Relaxed structures: R-3m RbSmS2(10-14) on P-4m2 CdZnTe2(112) [zincblende (110)]

3 cells of RbSmS2(10-14) on 2 of CdZnTe2(112), with [20-2-1] along [11-1]; the film is strained by +0.9% and −0.7% in the plane and +0.2% along its normal. The learned potential PET-MAD placed the film on the substrate, for up to three pairs of terminations. DFT then relaxed up to 6 Å on each side of the interface, with the rest of the substrate held and the rest of the film rigid, and the same atoms of each slab alone.

The interface (20 Cd, 18 Rb, 36 S, 18 Sm, 40 Te and 20 Zn atoms), relaxed in r2SCAN+rVV10:
152
Lattice="0 8.9427 0 -12.5314 0 0 0 0 51.84" pbc="T T F"
Te -10.996 8.486 6.592
Te -4.73 8.486 6.592
Te -11.207 4.248 6.755
Te -4.942 4.248 6.755
Cd -9.852 1.925 7.406
Cd -3.586 1.925 7.406
Zn -9.844 6.335 7.444
Zn -3.578 6.335 7.444
Zn -12.508 4.149 9.036
Zn -6.243 4.149 9.036
Te -7.802 6.304 9.036
Te -1.536 6.304 9.036
Cd -12.444 8.62 8.997
Cd -6.178 8.62 8.997
Te -7.785 1.997 9.233
Te -1.519 1.997 9.233
Te -10.968 4.096 11.22
Te -4.702 4.096 11.22
Zn -9.399 1.951 11.334
Zn -3.133 1.951 11.334
Cd -9.399 6.423 11.334
Cd -3.133 6.423 11.334
Te -10.965 8.753 11.427
Te -4.699 8.753 11.427
Te -7.832 1.897 13.477
Te -1.566 1.897 13.477
Cd -6.266 4.228 13.57
Cd 0 4.228 13.57
Zn -6.266 8.699 13.57
Zn 0 8.699 13.57
Te -7.832 6.558 13.662
Te -1.566 6.558 13.662
Te -10.965 8.645 15.712
Te -4.699 8.645 15.712
Cd -9.399 2.033 15.805
Cd -3.133 2.033 15.805
Zn -9.399 6.504 15.805
Zn -3.133 6.504 15.805
Te -10.965 4.362 15.898
Te -4.699 4.362 15.898
Te -7.832 6.45 17.948
Te -1.566 6.45 17.948
Zn -6.266 4.309 18.04
Zn 0 4.309 18.04
Cd -6.266 8.78 18.04
Cd 0 8.78 18.04
Te -7.832 2.167 18.133
Te -1.566 2.167 18.133
Te -10.965 4.255 20.183
Te -4.699 4.255 20.183
Zn -9.399 2.114 20.275
Zn -3.133 2.114 20.275
Cd -9.399 6.585 20.275
Cd -3.133 6.585 20.275
Te -10.965 8.915 20.368
Te -4.699 8.915 20.368
Te -1.526 2.044 22.394
Cd -6.373 4.364 22.424
Te -7.905 2.023 22.458
Cd -12.455 4.345 22.549
Te -1.445 6.708 22.504
Zn -6.304 8.857 22.49
Te -7.881 6.728 22.597
Zn -12.455 8.879 22.577
Zn -3.098 6.699 24.521
Cd -3.229 2.079 24.608
Te -4.616 4.519 24.593
Te -4.75 8.719 24.63
Zn -9.38 6.763 24.785
Cd -9.351 2.012 24.9
Te -10.824 4.466 24.871
Te -11.091 8.774 24.901
Zn -0.459 4.447 26.252
Zn -6.567 4.523 26.262
Te -1.857 6.5 26.802
Te -7.883 6.622 26.927
Te -7.532 2.266 27.023
Te -1.763 2.356 26.959
Cd -5.981 8.784 27.188
Cd -0.412 8.856 27.169
Rb -10.893 6.194 29.401
S -4.802 8.928 29.483
S -0.464 8.862 29.779
S -8.934 8.889 30.022
Sm -2.639 1.85 30.081
Rb -2.706 6.222 30.101
Sm -6.939 1.795 30.186
Rb -6.827 6.221 30.155
Sm -10.942 1.755 30.326
S -4.75 3.643 30.332
S -0.518 3.671 30.349
S -8.968 3.704 30.413
S -2.647 1.712 32.839
S -6.829 1.747 32.947
S -11.023 1.749 33.002
Sm -4.743 3.635 33.123
Sm -0.568 3.688 33.125
Rb -8.943 8.089 33.145
Rb -4.76 8.104 33.058
Rb -0.532 8.066 33.052
Sm -8.921 3.692 33.166
S -11.016 5.545 33.362
S -6.812 5.546 33.368
S -2.671 5.548 33.357
S -8.922 3.626 35.954
S -4.745 3.626 35.954
S -0.568 3.626 35.954
Rb -11.011 1.053 36.173
Rb -6.833 1.053 36.173
Rb -2.656 1.053 36.173
Sm -11.011 5.525 36.173
Sm -6.833 5.525 36.173
Sm -2.656 5.525 36.173
S -8.922 7.423 36.392
S -4.745 7.423 36.392
S -0.568 7.423 36.392
S -11.011 5.515 38.998
S -6.833 5.515 38.998
S -2.656 5.515 38.998
Rb -8.922 2.942 39.217
Rb -4.745 2.942 39.217
Rb -0.568 2.942 39.217
Sm -8.922 7.413 39.217
Sm -4.745 7.413 39.217
Sm -0.568 7.413 39.217
S -11.011 0.369 39.436
S -6.833 0.369 39.436
S -2.656 0.369 39.436
S -8.922 7.386 41.976
S -4.745 7.386 41.976
S -0.568 7.386 41.976
Sm -11.011 0.267 42.198
Sm -6.834 0.267 42.198
Sm -2.657 0.267 42.198
Rb -11.009 4.811 42.207
Rb -6.832 4.811 42.207
Rb -2.655 4.811 42.207
S -8.921 2.155 42.319
S -4.744 2.155 42.319
S -0.567 2.155 42.319
S -11.009 0.353 44.943
S -6.832 0.353 44.943
S -2.655 0.353 44.943
Sm -8.923 2.257 44.943
Sm -4.746 2.257 44.943
Sm -0.569 2.257 44.943
S -11.008 3.953 45.365
S -6.831 3.953 45.365
S -2.654 3.953 45.365
Rb -8.917 6.668 45.384
Rb -4.74 6.668 45.384
Rb -0.563 6.668 45.384

The strained slab of R-3m RbSmS2(10-14) alone (18 Rb, 36 S and 18 Sm atoms), relaxed in r2SCAN+rVV10:
72
Lattice="0 8.9427 0 -12.5314 0 0 0 0 28.8" pbc="T T F"
Rb -11.017 6.135 6.615
Rb -6.839 6.135 6.618
Rb -2.664 6.136 6.617
S -8.929 8.778 6.652
S -4.752 8.778 6.653
S -0.575 8.778 6.652
Sm -11.018 1.592 7.04
Sm -6.84 1.592 7.041
Sm -2.663 1.592 7.041
S -8.929 3.534 7.034
S -4.752 3.534 7.034
S -0.575 3.534 7.034
S -11.017 1.696 9.72
S -6.84 1.696 9.72
S -2.663 1.696 9.72
Sm -8.929 3.634 9.834
Sm -4.752 3.634 9.834
Sm -0.575 3.634 9.834
Rb -8.93 8.035 9.859
Rb -4.752 8.036 9.862
Rb -0.574 8.035 9.86
S -11.017 5.497 10.048
S -6.84 5.497 10.048
S -2.663 5.498 10.048
S -8.929 3.55 12.666
S -4.752 3.55 12.666
S -0.574 3.55 12.666
Rb -11.017 0.977 12.885
Rb -6.84 0.977 12.885
Rb -2.663 0.977 12.885
Sm -11.017 5.449 12.884
Sm -6.84 5.449 12.884
Sm -2.663 5.449 12.884
S -8.929 7.347 13.104
S -4.752 7.347 13.104
S -0.574 7.347 13.104
S -11.017 5.439 15.71
S -6.84 5.439 15.71
S -2.663 5.439 15.71
Rb -8.929 2.866 15.929
Rb -4.752 2.866 15.929
Rb -0.574 2.866 15.929
Sm -8.929 7.337 15.929
Sm -4.752 7.337 15.929
Sm -0.574 7.337 15.929
S -11.017 0.293 16.148
S -6.84 0.293 16.148
S -2.663 0.293 16.148
S -8.929 7.309 18.688
S -4.752 7.309 18.688
S -0.575 7.309 18.688
Sm -11.018 0.191 18.91
Sm -6.841 0.191 18.91
Sm -2.664 0.191 18.91
Rb -11.016 4.735 18.919
Rb -6.839 4.735 18.919
Rb -2.662 4.735 18.919
S -8.928 2.079 19.031
S -4.751 2.079 19.031
S -0.574 2.079 19.031
S -11.016 0.277 21.654
S -6.839 0.277 21.654
S -2.661 0.277 21.654
Sm -8.93 2.181 21.655
Sm -4.753 2.181 21.655
Sm -0.576 2.181 21.655
S -11.015 3.877 22.077
S -6.838 3.877 22.077
S -2.661 3.877 22.077
Rb -8.924 6.592 22.095
Rb -4.747 6.592 22.095
Rb -0.57 6.592 22.095
